Relaxed point defects in BaLaI5 (P21/m)

Each is one defect in a periodic cell, named by the atoms that it adds and removes. Nearby atoms may have rearranged, and its site needn't be the most stable one. Unless it was free, the lattice is the bulk crystal's, which may come from another functional.

K in place of one Ba atom (Ba7I40KLa8, charge -1), relaxed in r2SCAN+rVV10:
56
Lattice="8.7144 -9.5756 0.1187 8.7144 9.5756 0.1187 0.1157 0 14.8093" pbc="T T T"
I 7.148 -5.971 1.107
I 7.179 -1.195 1.122
I 7.182 3.584 1.12
I 15.866 -1.204 1.23
I 3.214 -1.292 2.112
I 11.939 -5.887 2.228
I 11.88 -1.197 2.222
I 11.878 3.605 2.224
K 9.267 -8.372 2.406
Ba 9.195 -3.65 2.418
Ba 9.214 1.197 2.437
Ba 9.189 6.043 2.423
I 5.691 1.197 4.336
I 5.732 -3.612 4.402
I 5.732 6.01 4.402
I 14.393 1.201 4.471
I 9.235 -1.205 5.135
I 9.23 3.578 5.134
I 9.259 -5.921 5.152
La 3.706 -1.21 5.186
La 3.709 3.604 5.185
I 9.255 8.312 5.158
La 12.448 -1.185 5.328
La 12.445 3.582 5.329
I 2.771 1.197 7.242
I 11.514 -3.563 7.387
I 11.481 1.196 7.388
I 11.51 5.956 7.391
I 6.049 -5.998 7.684
I 6.049 -1.193 7.675
I 6.049 3.592 7.673
I 14.763 -1.182 7.802
La 5.1 -3.594 9.7
La 5.075 1.198 9.698
La 13.815 -3.585 9.821
La 13.807 1.197 9.833
I 8.29 -8.377 9.926
I 8.307 -3.589 9.913
I 8.296 1.201 9.908
I 8.308 6.004 9.923
I 3.118 -1.209 10.554
I 11.832 -5.973 10.672
I 11.831 -1.197 10.703
I 11.83 3.592 10.701
Ba 8.326 -1.196 12.614
Ba 8.327 3.596 12.616
Ba 8.333 -5.996 12.666
Ba 8.33 8.398 12.671
I 5.638 -3.568 12.805
I 5.647 1.192 12.812
I 5.639 5.96 12.81
I 14.341 1.196 12.936
I 1.688 1.201 13.727
I 10.385 -3.569 13.907
I 10.371 1.199 13.918
I 10.383 5.97 13.906

K in place of one Ba atom (Ba7I40KLa8, charge +1), relaxed in r2SCAN+rVV10:
56
Lattice="8.7144 -9.5756 0.1187 8.7144 9.5756 0.1187 0.1157 0 14.8093" pbc="T T T"
I 7.242 -6.141 1.072
I 7.181 -1.189 1.135
I 7.161 3.572 1.127
I 15.914 -1.082 1.206
I 3.227 -1.313 2.117
I 11.988 -5.883 2.221
I 12.024 -1.215 2.177
I 11.99 3.627 2.185
Ba 9.234 -3.645 2.394
Ba 9.284 1.198 2.414
Ba 9.189 6.031 2.461
K 9.331 -8.408 2.679
I 5.726 1.183 4.332
I 5.805 -3.62 4.39
I 5.819 6.012 4.394
I 14.478 1.209 4.49
I 9.322 -1.199 5.046
I 9.324 -5.871 5.123
I 9.293 3.564 5.078
La 3.754 -1.229 5.21
La 3.786 3.611 5.204
I 9.287 8.261 5.195
La 12.53 -1.18 5.337
La 12.512 3.58 5.337
I 2.754 1.205 7.212
I 11.533 -3.55 7.374
I 11.478 1.193 7.372
I 11.521 5.933 7.386
I 6.074 -5.985 7.698
I 6.042 -1.179 7.68
I 6.055 3.578 7.684
I 14.783 -1.182 7.819
La 5.061 -3.582 9.705
La 5.003 1.198 9.69
La 13.777 -3.588 9.818
La 13.765 1.204 9.814
I 8.283 -8.379 9.906
I 8.272 -3.526 9.906
I 8.272 5.958 9.913
I 8.22 1.191 9.967
I 3.033 -1.201 10.571
I 11.754 -5.972 10.677
I 11.794 -1.196 10.69
I 11.796 3.598 10.701
Ba 8.26 -5.954 12.518
Ba 8.262 8.372 12.543
Ba 8.265 -1.19 12.621
Ba 8.251 3.6 12.601
I 5.587 -3.585 12.839
I 5.487 1.196 12.845
I 5.588 5.986 12.833
I 14.32 1.201 12.927
I 10.34 -3.601 13.879
I 1.505 1.226 13.916
I 10.348 1.22 13.899
I 10.309 6.003 13.922

K in place of one Ba atom (Ba7I40KLa8, atomic moments summing to 0.7 μB), relaxed in r2SCAN+rVV10:
56
Lattice="8.7144 -9.5756 0.1187 8.7144 9.5756 0.1187 0.1157 0 14.8093" pbc="T T T"
I 7.26 -6.142 1.069
I 7.197 -1.199 1.149
I 7.193 3.572 1.143
I 15.945 -1.064 1.204
I 3.224 -1.317 2.114
I 11.962 -5.878 2.219
I 12.007 -1.222 2.18
I 11.982 3.629 2.186
Ba 9.237 -3.65 2.401
Ba 9.29 1.195 2.391
Ba 9.199 6.032 2.432
K 9.348 -8.395 2.686
I 5.703 1.187 4.332
I 5.79 -3.618 4.395
I 5.799 6.012 4.394
I 14.469 1.206 4.489
I 9.303 -1.19 5.065
I 9.286 3.564 5.085
I 9.29 -5.863 5.166
La 3.734 -1.228 5.191
La 3.75 3.613 5.179
I 9.273 8.254 5.195
La 12.511 -1.183 5.32
La 12.498 3.58 5.325
I 2.756 1.202 7.208
I 11.54 -3.544 7.373
I 11.483 1.191 7.369
I 11.523 5.931 7.383
I 6.061 -5.987 7.704
I 6.029 -1.179 7.68
I 6.037 3.582 7.679
I 14.772 -1.182 7.818
La 5.063 -3.584 9.705
La 5.011 1.201 9.69
La 13.782 -3.588 9.821
La 13.774 1.202 9.82
I 8.292 -8.381 9.908
I 8.274 -3.526 9.905
I 8.275 5.953 9.92
I 8.226 1.2 9.968
I 3.043 -1.2 10.563
I 11.757 -5.973 10.67
I 11.806 -1.194 10.687
I 11.803 3.595 10.696
Ba 8.272 -5.952 12.528
Ba 8.269 -1.187 12.644
Ba 8.266 3.596 12.641
Ba 8.271 8.365 12.558
I 5.598 -3.589 12.832
I 5.49 1.202 12.843
I 5.597 5.983 12.831
I 14.336 1.202 12.924
I 10.338 -3.603 13.875
I 1.513 1.221 13.916
I 10.361 1.208 13.881
I 10.325 6.009 13.899

Te in place of one I atom (Ba8I39La8Te, charge +1), loosely relaxed in r2SCAN+rVV10:
56
Lattice="8.7144 -9.5756 0.1187 8.7144 9.5756 0.1187 0.1157 0 14.8093" pbc="T T T"
I 7.167 -5.942 1.116
I 7.061 -1.083 1.082
I 7.08 3.597 1.097
I 15.777 -1.306 1.169
I 3.123 -1.196 1.837
I 11.889 -1.159 2.176
I 11.918 3.616 2.203
Ba 9.108 -3.411 2.307
Ba 9.03 -8.498 2.359
Ba 9.207 1.245 2.406
Ba 9.175 5.932 2.353
I 11.467 -5.961 2.706
I 5.783 1.187 4.199
I 5.857 -3.661 4.328
I 5.762 5.939 4.349
I 14.496 1.215 4.44
La 3.794 -1.291 4.852
I 9.295 8.295 5.008
I 9.251 -1.213 5.118
I 9.255 3.587 5.115
La 12.497 -1.214 5.264
La 12.453 3.573 5.311
La 3.995 3.487 5.47
I 9.719 -7.046 6.47
Te 3.113 0.827 7.199
I 11.55 6.049 7.247
I 11.536 -3.566 7.3
I 11.51 1.174 7.311
I 6.055 -5.947 7.645
I 5.802 -0.881 7.618
I 14.813 -1.15 7.739
I 6.206 3.586 7.817
La 5.027 -3.532 9.676
La 13.841 -3.505 9.798
I 8.202 -3.376 9.774
La 13.81 1.224 9.801
I 8.31 -8.38 9.942
I 8.342 6.079 9.907
I 8.268 1.168 9.991
La 5.051 1.328 9.953
I 11.733 -5.883 10.594
I 11.8 3.621 10.597
I 3.135 -1.158 10.689
I 11.835 -1.157 10.651
Ba 8.301 -5.928 12.558
Ba 8.268 -1.159 12.628
Ba 8.349 3.629 12.613
Ba 8.316 8.4 12.607
I 5.627 -3.611 12.783
I 5.621 5.973 12.771
I 14.337 1.247 12.911
I 5.59 1.315 12.985
I 1.605 1.273 13.803
I 10.363 -3.539 13.877
I 10.364 1.209 13.91
I 10.382 5.998 13.879

Te in place of one I atom (Ba8I39La8Te, atomic moments summing to 0.6 μB), relaxed in r2SCAN+rVV10:
56
Lattice="8.7144 -9.5756 0.1187 8.7144 9.5756 0.1187 0.1157 0 14.8093" pbc="T T T"
I 7.174 -5.994 1.106
I 7.143 -1.187 1.137
I 7.145 3.578 1.135
I 15.89 -1.2 1.224
I 3.153 -1.209 2.076
I 11.868 -5.969 2.197
I 11.895 -1.192 2.217
I 11.895 3.593 2.216
Ba 9.206 -8.383 2.434
Ba 9.188 -3.587 2.431
Ba 9.213 1.195 2.427
Ba 9.191 5.976 2.43
I 5.741 -3.624 4.344
I 5.736 6.013 4.346
I 5.693 1.196 4.372
I 14.439 1.194 4.455
I 9.243 -1.198 5.132
I 9.24 3.579 5.13
I 9.243 -6.013 5.172
La 3.719 -1.239 5.183
La 3.718 3.626 5.188
I 9.241 8.396 5.172
La 12.459 -1.191 5.323
La 12.458 3.579 5.321
Te 2.935 1.191 7.163
I 11.49 -3.566 7.364
I 11.508 1.194 7.366
I 11.496 5.953 7.361
I 6.058 -5.979 7.67
I 6.016 -1.188 7.69
I 6.018 3.584 7.69
I 14.772 -1.206 7.788
La 5.085 -3.604 9.717
I 8.389 -8.379 9.836
La 13.797 -3.583 9.835
La 5.046 1.197 9.759
La 13.853 1.195 9.801
I 8.297 -3.563 9.906
I 8.271 1.191 9.927
I 8.293 5.959 9.907
I 3.098 -1.229 10.587
I 11.808 -5.958 10.709
I 11.845 -1.167 10.689
I 11.845 3.556 10.689
Ba 8.371 -5.974 12.603
Ba 8.311 -1.188 12.628
Ba 8.31 3.579 12.625
Ba 8.373 8.366 12.604
I 5.651 -3.615 12.829
I 5.652 5.999 12.827
I 5.619 1.185 12.87
I 14.416 1.191 12.905
I 1.666 1.197 13.805
I 10.375 -3.561 13.928
I 10.377 1.197 13.919
I 10.378 5.951 13.926
